Relaxed structures: LaIr2GaGe

Films of LaIr2GaGe with (100) faces were cut to different thicknesses. Each has the bulk's composition, and bare surfaces. Indices refer to the conventional cell of the ordered crystal (P4/nmm). The in-plane lattice was held at the bulk's, and all atoms relaxed.

The (100) surface of LaIr2GaGe (P4/nmm), 6.3 Å film, relaxed in r2SCAN:
15
Lattice="4.2237 0 0 0 10.5018 0 0 0 17.1896" pbc="T T F"
Ge 0 1.261 6.239
Ir 0 3.739 6.52
Ga 2.112 5.113 6.537
Ir 2.112 0.165 6.677
La 0 8.001 6.654
La 2.112 2.606 8.595
Ga 0 5.174 8.595
Ir 2.112 6.763 8.595
Ge 2.112 9.222 8.595
Ir 0 10.444 8.595
Ir 2.112 0.165 10.513
La 0 8.001 10.536
Ir 0 3.739 10.669
Ga 2.112 5.113 10.653
Ge 0 1.261 10.95

The (100) surface of LaIr2GaGe (P4/nmm), 6.3 Å film, relaxed in PBEsol:
15
Lattice="4.1898 0 0 0 10.4651 0 0 0 17.1896" pbc="T T F"
Ge 0 1.266 6.257
Ir 0 3.722 6.539
Ga 2.095 5.1 6.533
Ir 2.095 0.146 6.685
La 0 7.977 6.674
La 2.095 2.613 8.595
Ga 0 5.169 8.595
Ir 2.095 6.731 8.595
Ge 2.095 9.168 8.595
Ir 0 10.417 8.595
Ir 2.095 0.146 10.505
La 0 7.977 10.515
Ir 0 3.722 10.65
Ga 2.095 5.1 10.657
Ge 0 1.266 10.933

The (100) surface of LaIr2GaGe (P4/nmm), 8.4 Å film, relaxed in r2SCAN:
20
Lattice="4.2237 0 0 0 10.5018 0 0 0 19.2844" pbc="T T F"
Ge 0 1.164 6.266
Ir 0 3.662 6.548
Ga 2.112 5.046 6.47
La 0 8.215 6.551
Ir 2.112 0.058 6.72
Ir 2.112 6.647 8.419
La 2.112 2.621 8.5
Ga 0 5.201 8.606
Ir 0 10.429 8.621
Ge 2.112 9.115 8.676
Ge 0 1.387 10.608
Ir 2.112 0.073 10.664
Ga 2.112 5.301 10.679
La 0 7.881 10.784
Ir 0 3.855 10.865
Ir 0 10.444 12.564
La 2.112 2.287 12.734
Ir 2.112 6.84 12.736
Ga 0 5.456 12.814
Ge 2.112 9.338 13.018

The (100) surface of LaIr2GaGe (P4/nmm), 8.4 Å film, relaxed in PBEsol:
20
Lattice="4.1898 0 0 0 10.4651 0 0 0 19.2844" pbc="T T F"
Ge 0 1.148 6.282
Ga 2.095 5.013 6.467
Ir 0 3.627 6.569
La 0 8.144 6.606
Ir 2.095 0.015 6.742
Ir 2.095 6.616 8.423
La 2.095 2.606 8.49
Ga 0 5.169 8.61
Ir 0 10.385 8.627
Ge 2.095 9.055 8.708
Ge 0 1.41 10.577
Ir 2.095 0.08 10.657
Ga 2.095 5.296 10.674
La 0 7.859 10.795
Ir 0 3.849 10.861
Ir 0 10.45 12.542
La 2.095 2.321 12.678
Ir 2.095 6.838 12.716
Ga 0 5.452 12.817
Ge 2.095 9.317 13.002

The (100) surface of LaIr2GaGe (P4/nmm), 10.5 Å film, relaxed in r2SCAN:
25
Lattice="4.2237 0 0 0 10.5018 0 0 0 21.3792" pbc="T T F"
Ge 0 1.155 6.263
Ir 0 3.651 6.499
Ga 2.112 5.03 6.477
La 0 8.319 6.513
Ir 2.112 0.061 6.732
Ir 2.112 6.686 8.402
La 2.112 2.601 8.506
Ga 0 5.257 8.458
Ge 2.112 9.151 8.703
Ir 0 10.463 8.664
Ir 2.112 0.072 10.69
Ge 0 1.424 10.69
Ir 0 3.94 10.69
Ga 2.112 5.32 10.69
La 0 7.773 10.69
Ge 2.112 9.151 12.676
Ir 0 10.463 12.716
La 2.112 2.601 12.873
Ga 0 5.257 12.921
Ir 2.112 6.686 12.977
Ir 2.112 0.061 14.648
Ir 0 3.651 14.88
Ga 2.112 5.03 14.902
La 0 8.319 14.866
Ge 0 1.155 15.116

The (100) surface of LaIr2GaGe (P4/nmm), 10.5 Å film, relaxed in PBEsol:
25
Lattice="4.1898 0 0 0 10.4651 0 0 0 21.3792" pbc="T T F"
Ge 0 1.15 6.293
Ir 0 3.62 6.534
Ga 2.095 4.998 6.492
La 0 8.281 6.573
Ir 2.095 0.035 6.766
Ir 2.095 6.667 8.408
La 2.095 2.605 8.524
Ga 0 5.238 8.477
Ge 2.095 9.106 8.742
Ir 0 10.438 8.683
Ir 2.095 0.097 10.69
Ge 0 1.452 10.69
Ir 0 3.938 10.69
Ga 2.095 5.327 10.69
La 0 7.755 10.69
Ge 2.095 9.106 12.637
Ir 0 10.438 12.696
La 2.095 2.605 12.855
Ga 0 5.238 12.902
Ir 2.095 6.667 12.971
Ir 2.095 0.035 14.614
Ir 0 3.62 14.845
La 0 8.281 14.806
Ga 2.095 4.998 14.887
Ge 0 1.15 15.086

The (100) surface of LaIr2GaGe (P4/nmm), 12.6 Å film, relaxed in r2SCAN:
30
Lattice="4.2237 0 0 0 10.5018 0 0 0 23.474" pbc="T T F"
Ge 0 1.14 6.254
Ir 0 3.626 6.429
Ga 2.112 4.983 6.429
La 0 8.279 6.531
Ir 2.112 0.071 6.744
Ir 2.112 6.693 8.294
Ga 0 5.208 8.421
La 2.112 2.576 8.505
Ge 2.112 9.158 8.711
Ir 0 10.462 8.68
Ga 2.112 5.303 10.536
Ir 2.112 0.05 10.725
Ge 0 1.394 10.726
Ir 0 3.921 10.668
La 0 7.773 10.687
Ge 2.112 9.108 12.748
Ir 0 10.452 12.749
La 2.112 2.729 12.787
Ir 2.112 6.581 12.806
Ga 0 5.199 12.938
Ir 2.112 0.04 14.794
Ge 0 1.344 14.763
La 0 7.926 14.969
Ga 2.112 5.294 15.053
Ir 0 3.809 15.18
Ir 0 10.431 16.73
La 2.112 2.222 16.943
Ga 0 5.519 17.045
Ir 2.112 6.875 17.045
Ge 2.112 9.362 17.22

The (100) surface of LaIr2GaGe (P4/nmm), 12.6 Å film, relaxed in PBEsol:
30
Lattice="4.1898 0 0 0 10.4651 0 0 0 23.474" pbc="T T F"
Ge 0 1.111 6.291
Ir 0 3.575 6.486
Ga 2.095 4.936 6.458
La 0 8.243 6.586
Ir 2.095 0.018 6.784
Ir 2.095 6.663 8.311
Ga 0 5.187 8.447
La 2.095 2.56 8.528
Ir 0 10.422 8.706
Ge 2.095 9.094 8.762
Ga 2.095 5.295 10.544
Ir 2.095 0.055 10.736
Ge 0 1.406 10.734
Ir 0 3.902 10.676
La 0 7.743 10.706
Ge 2.095 9.06 12.74
Ir 0 10.41 12.738
La 2.095 2.722 12.768
Ir 2.095 6.563 12.798
Ga 0 5.17 12.93
Ge 0 1.371 14.712
Ir 2.095 0.043 14.768
La 0 7.905 14.946
Ga 2.095 5.278 15.027
Ir 0 3.802 15.163
Ir 0 10.447 16.69
La 2.095 2.222 16.888
Ga 0 5.529 17.016
Ir 2.095 6.89 16.988
Ge 2.095 9.354 17.183
